Relaxed structures: Fm-3m SrSe(100) on F-43m ZnTe(110)

4 cells of SrSe(100) on 3 of ZnTe(110), with [001] along [001]; the film is strained by +3.2% and −2.6% in the plane and +0.2% along its normal. The learned potential PET-MAD placed the film on the substrate, for up to three pairs of terminations. DFT then relaxed up to 6 Å on each side of the interface, with the rest of the substrate held and the rest of the film rigid, and the same atoms of each slab alone.

The interface (24 Se, 24 Sr, 27 Te and 27 Zn atoms), relaxed in r2SCAN+rVV10:
102
Lattice="0 6.0853 0 -12.909 0 0 0 0 50.4" pbc="T T F"
Te -10.761 4.4 7.1
Te -6.458 4.4 7.1
Te -2.155 4.4 7.1
Zn -8.611 5.62 7.828
Zn -4.308 5.62 7.828
Zn -0.005 5.62 7.828
Zn -10.759 3.059 9.361
Zn -6.456 3.059 9.361
Zn -2.153 3.059 9.361
Te -8.609 1.528 9.465
Te -4.306 1.528 9.465
Te -0.003 1.528 9.465
Te -10.757 4.547 11.569
Te -6.454 4.547 11.569
Te -2.151 4.547 11.569
Zn -8.605 6.075 11.612
Zn -4.302 6.075 11.612
Zn 0.001 6.075 11.612
Te -8.606 1.521 13.735
Te -4.303 1.521 13.735
Te 0 1.521 13.735
Zn -10.758 3.043 13.735
Zn -6.455 3.043 13.735
Zn -2.151 3.043 13.735
Zn -8.606 0 15.886
Zn -4.303 0 15.886
Zn 0 0 15.886
Te -10.758 4.564 15.886
Te -6.455 4.564 15.886
Te -2.151 4.564 15.886
Te -8.606 1.521 18.038
Te -4.303 1.521 18.038
Te 0 1.521 18.038
Zn -10.758 3.043 18.038
Zn -6.455 3.043 18.038
Zn -2.151 3.043 18.038
Te -10.755 4.563 20.168
Te -6.426 4.564 20.177
Te -2.176 4.564 20.176
Zn -8.584 6.06 20.152
Zn -0.018 6.059 20.151
Zn -4.301 0.055 20.262
Te -8.564 1.544 22.264
Te -0.038 1.541 22.263
Zn -10.756 2.985 22.285
Zn -6.374 3.09 22.36
Zn -2.226 3.089 22.358
Te -4.3 1.498 22.496
Zn -12.892 5.628 23.867
Zn -8.619 5.633 23.871
Te -10.755 4.356 24.5
Te -6.438 4.488 24.558
Te -2.162 4.481 24.559
Zn -4.297 6.017 24.728
Se -4.283 0.235 27.26
Sr -4.279 3.23 27.605
Sr -7.594 0.058 27.74
Sr -0.963 0.059 27.739
Se -10.733 0.122 27.755
Sr -10.733 3.139 27.783
Se -7.542 3.079 27.829
Se -1.016 3.083 27.827
Se -4.278 3.164 30.726
Sr -10.732 0.098 30.84
Se -7.456 0.078 30.821
Sr -4.279 0.12 30.825
Se -1.101 0.079 30.82
Sr -7.514 3.123 30.842
Sr -1.042 3.124 30.842
Se -10.733 3.143 30.87
Se -10.732 0.094 33.945
Sr -7.505 0.094 33.945
Se -4.278 0.094 33.945
Sr -1.05 0.094 33.945
Sr -10.732 3.137 33.945
Se -7.505 3.137 33.945
Sr -4.278 3.137 33.945
Se -1.05 3.137 33.945
Sr -10.732 0.094 37.076
Se -7.505 0.094 37.076
Sr -4.278 0.094 37.076
Se -1.05 0.094 37.076
Se -10.732 3.137 37.076
Sr -7.505 3.137 37.076
Se -4.278 3.137 37.076
Sr -1.05 3.137 37.076
Se -10.732 0.099 40.184
Sr -7.496 0.098 40.21
Se -4.278 0.099 40.184
Sr -1.042 0.098 40.21
Sr -10.723 3.141 40.21
Se -7.505 3.142 40.184
Sr -4.269 3.141 40.21
Se -1.051 3.142 40.184
Sr -10.73 0.098 43.243
Sr -4.276 0.098 43.243
Sr -7.503 3.141 43.243
Sr -1.048 3.141 43.243
Se -7.503 0.099 43.327
Se -1.049 0.099 43.327
Se -10.731 3.142 43.327
Se -4.276 3.142 43.327

The strained slab of Fm-3m SrSe(100) alone (24 Se and 24 Sr atoms), relaxed in r2SCAN+rVV10:
48
Lattice="0 6.0853 0 -12.909 0 0 0 0 28.8" pbc="T T F"
Se -10.728 0.088 6.585
Se -4.275 0.089 6.585
Se -7.501 3.134 6.585
Se -1.048 3.132 6.585
Sr -7.498 0.09 6.667
Sr -1.051 0.088 6.668
Sr -10.728 3.13 6.665
Sr -4.272 3.131 6.67
Sr -10.727 0.086 9.696
Se -7.503 0.088 9.726
Sr -4.274 0.087 9.7
Se -1.048 0.087 9.726
Se -10.729 3.13 9.725
Sr -7.505 3.13 9.698
Se -4.275 3.131 9.727
Sr -1.047 3.129 9.699
Se -10.731 0.084 12.833
Sr -7.503 0.084 12.833
Se -4.276 0.084 12.833
Sr -1.049 0.084 12.833
Sr -10.731 3.127 12.833
Se -7.503 3.127 12.833
Sr -4.276 3.127 12.833
Se -1.049 3.127 12.833
Sr -10.731 0.084 15.964
Se -7.503 0.084 15.964
Sr -4.276 0.084 15.964
Se -1.049 0.084 15.964
Se -10.731 3.127 15.964
Sr -7.503 3.127 15.964
Se -4.276 3.127 15.964
Sr -1.049 3.127 15.964
Se -10.731 0.089 19.072
Sr -7.495 0.088 19.098
Se -4.277 0.089 19.072
Sr -1.04 0.088 19.098
Sr -10.722 3.131 19.098
Se -7.504 3.132 19.072
Sr -4.267 3.131 19.098
Se -1.049 3.132 19.072
Sr -10.729 0.089 22.131
Sr -4.274 0.089 22.131
Sr -7.501 3.131 22.131
Sr -1.047 3.131 22.131
Se -7.502 0.09 22.215
Se -1.047 0.09 22.215
Se -10.729 3.132 22.215
Se -4.275 3.132 22.215
